Relaxed structures from a DFT study of the etch step (*Si)2(*SiH)SiH + CF2(g) → (*Si)2SiH-CF2-*SiH (CF2 inserting into the Si-Si dimer bond) on Si(100)-(2×1), with one H on each dimer atom

They can include metastable forms and reference structures, such as a clean host or a free molecule. Learned potentials proposed many of the starting structures, and made any amorphous part.

A molecule (CF2), relaxed in r2SCAN+rVV10:
3
CF2
C -0.274 0.027 -0.456
F -0.62 -0.572 0.65
F 0.894 0.545 -0.194

A slab (CF2H24Si56), relaxed in r2SCAN+rVV10 with the first 32 atoms held:
83
Lattice="10.8715 0 0 0 10.8715 0 0 0 25" pbc="T T F"
H 0.806 0.806 6.005
H 6.239 0.804 6
H 1.912 1.912 6.005
H 7.35 1.914 6
H 3.524 3.524 6.005
H 8.957 3.522 6
H 4.63 4.63 6.005
H 10.068 4.632 6
H 0.804 6.239 6
H 6.242 6.242 6.005
H 7.348 7.348 6.005
H 1.914 7.35 6
H 3.522 8.957 6
H 8.959 8.959 6.005
H 4.632 10.068 6
H 10.066 10.066 6.005
Si 0 0 6.928
Si 5.436 0 6.928
Si 2.718 2.718 6.928
Si 8.154 2.718 6.928
Si 0 5.436 6.928
Si 5.436 5.436 6.928
Si 2.718 8.154 6.928
Si 8.154 8.154 6.928
Si 4.077 1.359 8.287
Si 9.513 1.359 8.287
Si 1.359 4.077 8.287
Si 6.795 4.077 8.287
Si 4.077 6.795 8.287
Si 9.513 6.795 8.287
Si 1.359 9.513 8.287
Si 6.795 9.513 8.287
Si 8.129 0.024 9.643
Si 5.458 2.695 9.644
Si 10.85 2.741 9.644
Si 8.178 5.412 9.643
Si 2.695 5.458 9.644
Si 0.023 8.129 9.643
Si 5.412 8.179 9.643
Si 2.741 10.85 9.644
Si 1.361 1.361 10.92
Si 4.075 4.075 10.92
Si 6.796 6.795 10.913
Si 9.512 9.512 10.913
Si 6.793 1.359 11.085
Si 9.514 4.077 11.084
Si 1.359 6.792 11.084
Si 4.077 9.515 11.084
Si 10.87 -0.001 12.227
Si 2.718 2.718 12.243
Si 5.437 5.437 12.227
Si 8.154 8.154 12.23
Si 5.433 0.003 12.49
Si 8.154 2.718 12.482
Si 0.002 5.433 12.49
Si 2.718 8.154 12.481
Si 9.59 1.282 13.719
Si 3.999 1.436 13.74
Si 1.436 3.999 13.74
Si 6.717 4.154 13.719
Si 4.154 6.718 13.718
Si 9.436 6.871 13.724
Si 6.872 9.436 13.724
Si 1.282 9.59 13.718
Si 2.205 0.5 14.949
Si 3.23 4.936 14.948
Si 7.645 5.942 14.939
Si 5.942 7.645 14.939
Si 10.365 8.662 14.939
Si 8.662 10.365 14.939
Si 0.503 2.204 14.95
Si 4.933 3.232 14.95
H 2.576 0.085 16.334
H 0.09 2.575 16.337
H 5.346 2.862 16.336
H 2.858 5.351 16.333
H 8.021 5.563 16.334
H 5.563 8.021 16.334
H 10.745 8.286 16.334
H 8.286 10.744 16.334
C 2.717 2.721 17.741
F 2.052 1.938 18.543
F 3.376 3.521 18.53

A slab (CF2H24Si56), relaxed in r2SCAN+rVV10 with the first 32 atoms held:
83
Lattice="10.8715 0 0 0 10.8715 0 0 0 25" pbc="T T F"
H 0.806 0.806 6.005
H 6.239 0.804 6
H 1.912 1.912 6.005
H 7.35 1.914 6
H 3.524 3.524 6.005
H 8.957 3.522 6
H 4.63 4.63 6.005
H 10.068 4.632 6
H 0.804 6.239 6
H 6.242 6.242 6.005
H 7.348 7.348 6.005
H 1.914 7.35 6
H 3.522 8.957 6
H 8.959 8.959 6.005
H 4.632 10.068 6
H 10.066 10.066 6.005
Si 0 0 6.928
Si 5.436 0 6.928
Si 2.718 2.718 6.928
Si 8.154 2.718 6.928
Si 0 5.436 6.928
Si 5.436 5.436 6.928
Si 2.718 8.154 6.928
Si 8.154 8.154 6.928
Si 4.077 1.359 8.287
Si 9.513 1.359 8.287
Si 1.359 4.077 8.287
Si 6.795 4.077 8.287
Si 4.077 6.795 8.287
Si 9.513 6.795 8.287
Si 1.359 9.513 8.287
Si 6.795 9.513 8.287
Si 8.13 0.026 9.643
Si 5.459 2.697 9.644
Si 10.846 2.742 9.643
Si 8.175 5.413 9.644
Si 2.697 5.459 9.644
Si 0.026 8.13 9.643
Si 5.413 8.174 9.644
Si 2.741 10.846 9.643
Si 1.357 1.358 10.911
Si 4.08 4.08 10.922
Si 6.792 6.792 10.921
Si 9.515 9.514 10.912
Si 6.795 1.363 11.084
Si 9.51 4.077 11.085
Si 1.362 6.794 11.085
Si 4.076 9.508 11.084
Si 0 0 12.23
Si 2.715 2.716 12.224
Si 5.436 5.435 12.249
Si 8.156 8.155 12.224
Si 5.436 0 12.476
Si 8.151 2.722 12.492
Si 0 5.436 12.481
Si 2.721 8.149 12.493
Si 9.59 1.282 13.723
Si 3.998 1.433 13.711
Si 1.435 3.998 13.718
Si 6.717 4.154 13.749
Si 4.156 6.717 13.749
Si 9.436 6.873 13.716
Si 6.874 9.438 13.711
Si 1.282 9.589 13.723
Si 2.213 0.507 14.937
Si 0.509 2.21 14.939
Si 4.92 3.209 14.948
Si 5.953 7.661 14.948
Si 10.361 8.661 14.938
Si 8.659 10.364 14.937
Si 3.22 4.915 14.952
Si 7.653 5.955 14.953
H 2.596 0.132 16.331
H 0.133 2.59 16.334
H 5.281 2.773 16.327
H 2.799 5.277 16.339
H 8.077 5.592 16.338
H 5.59 8.094 16.329
H 10.734 8.283 16.334
H 8.277 10.739 16.331
C 5.452 5.418 17.555
F 4.875 6.276 18.348
F 5.996 4.542 18.353

A slab (CF2H24Si56), relaxed in r2SCAN+rVV10 with the first 32 atoms held:
83
Lattice="10.8715 0 0 0 10.8715 0 0 0 25" pbc="T T F"
H 0.806 0.806 6.005
H 6.239 0.804 6
H 1.912 1.912 6.005
H 7.35 1.914 6
H 3.524 3.524 6.005
H 8.957 3.522 6
H 4.63 4.63 6.005
H 10.068 4.632 6
H 0.804 6.239 6
H 6.242 6.242 6.005
H 7.348 7.348 6.005
H 1.914 7.35 6
H 3.522 8.957 6
H 8.959 8.959 6.005
H 4.632 10.068 6
H 10.066 10.066 6.005
Si 0 0 6.928
Si 5.436 0 6.928
Si 2.718 2.718 6.928
Si 8.154 2.718 6.928
Si 0 5.436 6.928
Si 5.436 5.436 6.928
Si 2.718 8.154 6.928
Si 8.154 8.154 6.928
Si 4.077 1.359 8.287
Si 9.513 1.359 8.287
Si 1.359 4.077 8.287
Si 6.795 4.077 8.287
Si 4.077 6.795 8.287
Si 9.513 6.795 8.287
Si 1.359 9.513 8.287
Si 6.795 9.513 8.287
Si 8.131 0.023 9.642
Si 5.461 2.693 9.644
Si 10.859 2.737 9.644
Si 8.166 5.416 9.644
Si 2.693 5.461 9.644
Si 0.023 8.131 9.643
Si 5.417 8.166 9.644
Si 2.737 10.859 9.644
Si 1.373 1.373 10.943
Si 4.077 4.077 10.913
Si 6.781 6.781 10.943
Si 9.513 9.513 10.917
Si 6.797 1.357 11.084
Si 9.513 4.077 11.06
Si 1.357 6.796 11.084
Si 4.077 9.513 11.06
Si 0.002 0.002 12.233
Si 8.152 8.152 12.233
Si 2.743 2.742 12.267
Si 5.411 5.411 12.267
Si 8.175 2.718 12.467
Si 10.851 5.435 12.467
Si 2.719 8.174 12.467
Si 5.435 10.851 12.467
Si 9.594 1.283 13.726
Si 4.009 1.401 13.721
Si 1.401 4.009 13.721
Si 6.753 4.144 13.721
Si 4.144 6.753 13.72
Si 9.431 6.871 13.726
Si 6.871 9.431 13.726
Si 1.283 9.594 13.726
Si 10.365 8.66 14.941
Si 8.66 10.365 14.941
Si 2.209 0.505 14.956
Si 0.505 2.209 14.956
Si 5.276 2.878 15.03
Si 2.878 5.276 15.031
Si 7.649 5.945 14.956
Si 5.945 7.649 14.956
C 4.078 4.077 15.978
H 6.005 2.149 16.11
H 2.15 6.004 16.11
H 2.587 0.119 16.346
H 0.12 2.586 16.346
H 8.034 5.567 16.346
H 5.567 8.034 16.346
H 10.741 8.285 16.335
H 8.285 10.741 16.335
F 3.294 3.294 16.828
F 4.863 4.862 16.826

A slab (CF2H24Si56), relaxed in r2SCAN+rVV10 with the first 32 atoms held:
83
Lattice="10.8715 0 0 0 10.8715 0 0 0 25" pbc="T T F"
H 0.806 0.806 6.006
H 6.239 0.804 6
H 1.912 1.912 6.006
H 7.35 1.914 6
H 3.524 3.524 6.006
H 8.957 3.522 6
H 4.63 4.63 6.006
H 10.068 4.632 6
H 0.804 6.239 6
H 6.242 6.242 6.006
H 7.348 7.348 6.006
H 1.914 7.35 6
H 3.522 8.957 6
H 8.959 8.959 6.006
H 4.632 10.068 6
H 10.066 10.066 6.006
Si 0 0 6.928
Si 5.436 0 6.928
Si 2.718 2.718 6.928
Si 8.154 2.718 6.928
Si 0 5.436 6.928
Si 5.436 5.436 6.928
Si 2.718 8.154 6.928
Si 8.154 8.154 6.928
Si 4.077 1.359 8.287
Si 9.513 1.359 8.287
Si 1.359 4.077 8.287
Si 6.795 4.077 8.287
Si 4.077 6.795 8.287
Si 9.513 6.795 8.287
Si 1.359 9.513 8.287
Si 6.795 9.513 8.287
Si 8.131 0.023 9.643
Si 5.461 2.693 9.644
Si 10.859 2.737 9.644
Si 8.166 5.417 9.644
Si 2.693 5.461 9.644
Si 0.023 8.131 9.643
Si 5.417 8.166 9.644
Si 2.737 10.859 9.644
Si 1.373 1.373 10.943
Si 4.077 4.077 10.913
Si 6.781 6.781 10.943
Si 9.513 9.513 10.917
Si 6.797 1.357 11.085
Si 9.513 4.077 11.06
Si 1.357 6.797 11.085
Si 4.077 9.513 11.06
Si 0.002 0.002 12.234
Si 8.152 8.152 12.234
Si 2.743 2.743 12.267
Si 5.411 5.411 12.267
Si 8.175 2.719 12.467
Si 10.851 5.435 12.467
Si 2.719 8.175 12.467
Si 5.435 10.851 12.467
Si 9.594 1.283 13.726
Si 4.009 1.401 13.721
Si 1.401 4.01 13.721
Si 6.753 4.145 13.721
Si 4.145 6.753 13.72
Si 9.432 6.871 13.726
Si 6.871 9.432 13.726
Si 1.283 9.594 13.726
Si 10.365 8.661 14.941
Si 8.661 10.365 14.94
Si 2.209 0.505 14.956
Si 0.505 2.209 14.956
Si 5.276 2.878 15.031
Si 2.878 5.276 15.031
Si 7.649 5.945 14.956
Si 5.945 7.649 14.956
C 4.078 4.078 15.978
H 6.005 2.15 16.11
H 2.15 6.005 16.11
H 2.587 0.12 16.346
H 0.12 2.587 16.346
H 8.034 5.567 16.346
H 5.567 8.034 16.346
H 10.741 8.285 16.335
H 8.285 10.741 16.334
F 3.295 3.295 16.829
F 4.863 4.863 16.826
